Relaxed surfaces of Mo3Rh4 (Cmcm)

Miller indices refer to the conventional cell with roughly a = 2.7 Å, b = 33.5 Å, c = 4.4 Å. A slab's termination, or an adsorbate's site, needn't be the most stable one. Unless it was free, the lattice is the bulk crystal's, which may come from another functional.

A (001) slab (12 Mo and 16 Rh atoms), relaxed in RPBE:
28
Lattice="2.7693 0 0 -1.3847 16.9169 0 0 0 21.2313" pbc="T T F"
Rh 1.385 0.812 7.281
Rh 1.385 5.67 7.318
Rh 0 8.128 7.283
Rh 0 12.895 7.291
Mo 0 3.222 7.398
Mo 1.385 15.267 7.448
Mo 1.385 10.459 7.502
Mo 0 1.602 9.392
Mo 0 6.496 9.403
Mo 1.385 13.644 9.441
Rh 1.385 3.982 9.484
Rh 1.385 8.812 9.512
Rh 0 16.044 9.549
Rh 0 11.263 9.606
Rh 1.385 5.654 11.625
Rh 1.385 0.873 11.683
Rh 0 8.105 11.72
Rh 0 12.935 11.747
Mo 0 3.273 11.791
Mo 1.385 10.421 11.828
Mo 1.385 15.315 11.84
Mo 0 6.458 13.729
Mo 0 1.65 13.783
Mo 1.385 13.695 13.833
Rh 1.385 4.022 13.94
Rh 1.385 8.789 13.948
Rh 0 11.247 13.913
Rh 0 16.105 13.95

A (001) slab with CO added as an adsorbate (1 C, 24 Mo, 1 O and 32 Rh atoms), relaxed in RPBE with the first 28 atoms held:
58
Lattice="5.5386 0 0 -1.3847 16.9169 0 0 0 21.2313" pbc="T T F"
Rh 1.385 0.812 6.031
Rh 4.154 0.812 6.031
Rh 0 8.128 6.033
Rh 2.769 8.128 6.033
Rh 0 12.895 6.041
Rh 2.769 12.895 6.041
Mo 0 3.222 6.148
Mo 2.769 3.222 6.148
Rh 1.385 5.67 6.068
Rh 4.154 5.67 6.068
Mo 1.385 15.267 6.198
Mo 4.154 15.267 6.198
Mo 1.385 10.459 6.252
Mo 4.154 10.459 6.252
Mo 0 1.602 8.142
Mo 2.769 1.602 8.142
Rh 1.385 3.982 8.234
Rh 4.154 3.982 8.234
Mo 0 6.496 8.153
Mo 2.769 6.496 8.153
Mo 1.385 13.644 8.191
Mo 4.154 13.644 8.191
Rh 1.385 8.812 8.262
Rh 4.154 8.812 8.262
Rh 0 16.044 8.299
Rh 2.769 16.044 8.299
Rh 0 11.263 8.356
Rh 2.769 11.263 8.356
Rh 1.385 0.871 10.432
Rh 4.154 0.869 10.434
Rh 1.384 5.648 10.376
Rh 4.155 5.648 10.376
Mo -0.001 3.27 10.534
Mo 2.77 3.271 10.537
Rh 0 8.103 10.46
Rh 2.769 8.1 10.475
Rh 0 12.928 10.492
Rh 2.769 12.94 10.491
Mo 1.384 10.426 10.579
Mo 4.154 10.426 10.579
Mo 1.382 15.317 10.591
Mo 4.156 15.317 10.592
Mo 0.001 1.646 12.531
Mo 2.768 1.647 12.535
Mo 2.769 6.446 12.476
Mo -0.001 6.452 12.478
Mo 1.389 13.693 12.583
Mo 4.15 13.692 12.583
Rh 1.386 4.024 12.681
Rh 4.152 4.026 12.68
Rh 0 11.247 12.724
Rh 2.769 11.297 12.667
Rh 0 16.109 12.703
Rh 2.769 16.105 12.701
Rh 1.366 8.797 12.763
Rh 4.172 8.798 12.764
C -0.003 9.653 14.153
O -0.001 9.672 15.346

A (001) slab with CO added as an adsorbate (1 C, 24 Mo, 1 O and 32 Rh atoms), relaxed in RPBE with the first 28 atoms held:
58
Lattice="5.5386 0 0 -1.3847 16.9169 0 0 0 21.2313" pbc="T T F"
Rh 1.385 0.812 6.031
Rh 4.154 0.812 6.031
Rh 0 8.128 6.033
Rh 2.769 8.128 6.033
Rh 0 12.895 6.041
Rh 2.769 12.895 6.041
Mo 0 3.222 6.148
Mo 2.769 3.222 6.148
Rh 1.385 5.67 6.068
Rh 4.154 5.67 6.068
Mo 1.385 15.267 6.198
Mo 4.154 15.267 6.198
Mo 1.385 10.459 6.252
Mo 4.154 10.459 6.252
Mo 0 1.602 8.142
Mo 2.769 1.602 8.142
Rh 1.385 3.982 8.234
Rh 4.154 3.982 8.234
Mo 0 6.496 8.153
Mo 2.769 6.496 8.153
Mo 1.385 13.644 8.191
Mo 4.154 13.644 8.191
Rh 1.385 8.812 8.262
Rh 4.154 8.812 8.262
Rh 0 16.044 8.299
Rh 2.769 16.044 8.299
Rh 0 11.263 8.356
Rh 2.769 11.263 8.356
Rh 1.385 0.873 10.433
Rh 4.153 0.872 10.433
Rh 1.384 5.65 10.377
Rh 4.154 5.648 10.378
Mo -0.001 3.272 10.536
Mo 2.769 3.272 10.536
Rh -0.001 8.092 10.47
Rh 2.77 8.093 10.469
Rh 0.002 12.929 10.502
Rh 2.767 12.929 10.502
Mo 1.385 10.437 10.572
Mo 4.154 10.409 10.559
Mo 1.385 15.319 10.591
Mo 4.154 15.322 10.589
Mo 0.001 1.649 12.535
Mo 2.767 1.649 12.535
Mo 0.003 6.45 12.481
Mo 2.765 6.452 12.481
Mo 1.384 13.712 12.589
Mo 4.153 13.712 12.581
Rh 1.384 4.022 12.682
Rh 4.153 4.029 12.686
Rh 4.154 8.734 12.685
Rh 1.384 8.814 12.744
Rh -0.005 11.282 12.731
Rh 2.774 11.284 12.731
Rh -0.002 16.118 12.702
Rh 2.771 16.116 12.704
C 1.386 10.31 14.106
O 1.388 10.509 15.286

A (001) slab with CO added as an adsorbate (1 C, 24 Mo, 1 O and 32 Rh atoms), relaxed in RPBE with the first 28 atoms held:
58
Lattice="5.5386 0 0 -1.3847 16.9169 0 0 0 21.2313" pbc="T T F"
Rh 1.385 0.812 6.031
Rh 4.154 0.812 6.031
Rh 0 8.128 6.033
Rh 2.769 8.128 6.033
Rh 0 12.895 6.041
Rh 2.769 12.895 6.041
Mo 0 3.222 6.148
Mo 2.769 3.222 6.148
Rh 1.385 5.67 6.068
Rh 4.154 5.67 6.068
Mo 1.385 15.267 6.198
Mo 4.154 15.267 6.198
Mo 1.385 10.459 6.252
Mo 4.154 10.459 6.252
Mo 0 1.602 8.142
Mo 2.769 1.602 8.142
Rh 1.385 3.982 8.234
Rh 4.154 3.982 8.234
Mo 0 6.496 8.153
Mo 2.769 6.496 8.153
Mo 1.385 13.644 8.191
Mo 4.154 13.644 8.191
Rh 1.385 8.812 8.262
Rh 4.154 8.812 8.262
Rh 0 16.044 8.299
Rh 2.769 16.044 8.299
Rh 0 11.263 8.356
Rh 2.769 11.263 8.356
Rh 1.385 0.871 10.432
Rh 4.154 0.869 10.432
Rh 1.385 5.649 10.382
Rh 4.154 5.652 10.383
Mo 0.004 3.269 10.535
Mo 2.764 3.269 10.535
Rh 0.008 8.105 10.5
Rh 2.761 8.105 10.5
Mo 1.385 10.437 10.546
Rh -0.002 12.934 10.496
Rh 2.77 12.934 10.496
Mo 4.154 10.417 10.564
Mo 1.384 15.313 10.589
Mo 4.154 15.313 10.588
Mo 0 1.64 12.532
Mo 2.769 1.641 12.532
Mo -0.017 6.428 12.491
Mo 2.785 6.429 12.49
Mo 1.383 13.689 12.58
Mo 4.154 13.694 12.579
Rh 1.384 4.012 12.684
Rh 4.153 4.026 12.684
Rh 4.153 8.77 12.683
Rh -0.004 11.261 12.65
Rh 2.773 11.262 12.651
Rh 0 16.102 12.7
Rh 2.768 16.1 12.702
Rh 1.384 8.731 12.9
C 1.388 8.866 14.746
O 1.39 8.945 15.907
